Relaxed point defects in La2ZrS5 (Pnma)

Each is one defect in a periodic cell, named by the atoms that it adds and removes. Nearby atoms may have rearranged, and its site needn't be the most stable one. Unless it was free, the lattice is the bulk crystal's, which may come from another functional.

One interstitial H atom (HLa16S40Zr8, charge +1), loosely relaxed in r2SCAN:
65
Lattice="0 8.2249 -7.4453 0 8.2249 7.4453 11.5999 0 0" pbc="T T T"
La 1.997 8.218 -7.029
S 4.938 7.955 -6.144
S 10.764 7.967 -5.065
S 2.408 10.3 -4.957
S 2.209 6.218 -4.734
Zr 11.471 10.367 -4.366
La 7.843 8.218 -4.151
S 5.779 10.307 -4.164
La 3.82 4.12 -3.327
S 5.884 6.162 -3.298
La 3.925 8.26 -3.32
La 3.802 12.336 -3.327
Zr 0.089 6.08 -3.205
S 9.432 10.268 -2.69
S 0.938 8.565 -2.592
S 9.21 6.18 -2.531
S 0.878 12.056 -2.463
S 0.882 3.821 -2.414
H 0.55 9.146 -1.435
S 6.693 3.836 -1.299
S 6.65 8.506 -1.315
S 6.695 12.051 -1.29
S 3.41 6.205 -1.215
S 3.403 14.397 -1.199
S 3.596 2.072 -1.055
S 3.582 10.269 -1.04
Zr 5.907 6.154 -0.54
S 0.069 6.265 -0.49
Zr 5.916 14.39 -0.539
La 9.606 4.119 -0.402
La 9.507 8.218 -0.353
La 9.605 12.32 -0.419
S 0.056 14.381 -0.44
S 11.563 2.093 0.387
La 2.016 4.144 0.377
S 11.58 10.222 0.363
La 2.003 12.355 0.396
Zr 5.702 2.064 0.537
La 2.107 8.179 0.513
Zr 5.696 10.302 0.548
S 7.996 6.169 1.062
S 8.027 14.387 1.052
S 8.218 2.07 1.2
S 8.205 10.287 1.217
S 4.911 4.399 1.29
S 4.965 7.954 1.331
S 4.905 12.629 1.294
S 10.716 4.456 2.377
S 10.712 7.937 2.432
S 10.764 12.576 2.406
S 2.405 10.291 2.536
S 2.222 6.18 2.683
Zr 11.497 10.233 3.198
La 7.812 4.133 3.33
La 7.783 8.217 3.346
S 5.757 10.306 3.294
La 7.817 12.348 3.325
S 5.857 6.159 4.164
La 3.836 8.251 4.167
Zr 0.108 6.177 4.268
S 9.405 10.287 4.781
S 9.204 6.168 4.935
S 0.883 8.505 5.03
S 6.671 8.506 6.143
La 9.615 8.236 7.04

One interstitial H atom (HLa16S40Zr8, charge -1), loosely relaxed in r2SCAN:
65
Lattice="0 8.2249 -7.4453 0 8.2249 7.4453 11.5999 0 0" pbc="T T T"
La 1.946 8.204 -7.093
S 4.617 7.838 -6.224
H 6.835 8.724 -6.064
S 10.737 7.961 -5.035
S 2.392 10.28 -4.946
S 2.166 6.111 -4.781
Zr 11.495 10.32 -4.287
La 7.847 8.267 -4.147
S 5.766 10.214 -4.137
La 3.785 8.19 -3.397
La 3.823 12.305 -3.358
La 3.814 4.079 -3.318
S 5.862 6.166 -3.308
Zr 0.117 6.167 -3.18
S 9.418 10.32 -2.651
S 9.219 6.191 -2.52
S 0.885 3.828 -2.423
S 0.886 8.504 -2.445
S 0.913 12.052 -2.445
S 6.709 3.813 -1.302
S 6.72 8.48 -1.282
S 6.642 12.051 -1.306
S 3.353 14.346 -1.279
S 3.431 6.158 -1.216
S 3.654 2.03 -1.068
S 3.603 10.251 -1.084
Zr 5.938 6.126 -0.547
Zr 5.838 14.369 -0.525
La 9.662 4.153 -0.424
S 0.098 6.183 -0.436
La 9.608 8.245 -0.392
La 9.56 12.335 -0.395
S 0.01 14.38 -0.441
S 11.569 2.086 0.414
La 2.089 4.089 0.371
La 2.023 8.212 0.366
S 11.55 10.287 0.422
La 2.001 12.336 0.367
Zr 5.689 10.248 0.534
Zr 5.856 1.857 0.623
S 8.029 6.198 1.064
S 7.961 14.351 1.067
S 8.368 2.286 1.233
S 8.193 10.288 1.215
S 5.012 4.323 1.322
S 4.921 7.925 1.29
S 4.873 12.575 1.285
S 10.753 4.439 2.434
S 10.717 7.955 2.421
S 10.701 12.609 2.428
S 2.397 10.28 2.494
S 2.217 6.158 2.633
Zr 11.493 10.28 3.172
La 7.785 4.146 3.302
La 7.823 8.216 3.332
S 5.755 10.264 3.29
La 7.811 12.349 3.358
La 3.775 8.23 4.1
S 5.846 6.196 4.172
Zr 0.119 6.159 4.264
S 9.413 10.267 4.788
S 9.209 6.179 4.93
S 0.902 8.499 4.99
S 6.738 8.45 6.175
La 9.536 8.249 7.11

One interstitial H atom (HLa16S40Zr8, atomic moments summing to 0.6 μB), loosely relaxed in r2SCAN:
65
Lattice="0 8.2249 -7.4453 0 8.2249 7.4453 11.5999 0 0" pbc="T T T"
La 1.943 8.223 -7.087
S 4.805 7.794 -6.18
H 6.113 8.488 -6.054
S 10.753 7.956 -5.033
S 2.414 10.265 -4.957
S 2.218 6.161 -4.789
Zr 11.517 10.302 -4.277
S 5.757 10.235 -4.175
La 7.88 8.263 -4.098
La 3.81 12.312 -3.358
La 3.826 4.092 -3.328
S 5.876 6.187 -3.298
La 3.794 8.226 -3.32
Zr 0.13 6.17 -3.183
S 9.44 10.304 -2.651
S 9.226 6.178 -2.513
S 0.907 3.838 -2.436
S 0.898 8.505 -2.43
S 0.922 12.06 -2.441
S 6.69 3.83 -1.304
S 6.72 8.499 -1.288
S 6.704 12.014 -1.326
S 3.428 6.168 -1.214
S 3.407 14.38 -1.234
S 3.62 2.041 -1.063
S 3.614 10.269 -1.069
Zr 5.916 14.312 -0.589
Zr 5.934 6.162 -0.543
La 9.632 4.122 -0.399
S 0.083 6.172 -0.436
La 9.624 8.234 -0.381
La 9.603 12.336 -0.387
S 0.046 14.388 -0.446
S 11.564 2.074 0.414
La 2.045 4.116 0.374
La 2.02 8.215 0.387
S 11.566 10.29 0.427
La 2.018 12.345 0.379
Zr 5.779 2.041 0.536
Zr 5.712 10.252 0.537
S 8.029 6.179 1.063
S 7.984 14.398 1.06
S 8.288 2.129 1.22
S 8.216 10.287 1.216
S 4.965 4.384 1.306
S 4.936 7.934 1.295
S 4.93 12.589 1.269
S 10.754 4.409 2.424
S 10.729 7.956 2.424
S 10.721 12.623 2.426
S 2.414 10.283 2.501
S 2.222 6.169 2.651
Zr 11.507 10.29 3.173
La 7.812 4.12 3.304
La 7.822 8.215 3.334
S 5.769 10.276 3.288
La 7.817 12.355 3.336
S 5.86 6.157 4.142
La 3.81 8.237 4.115
Zr 0.124 6.167 4.258
S 9.415 10.283 4.784
S 9.212 6.164 4.926
S 0.902 8.504 5.001
S 6.705 8.462 6.164
La 9.578 8.239 7.061
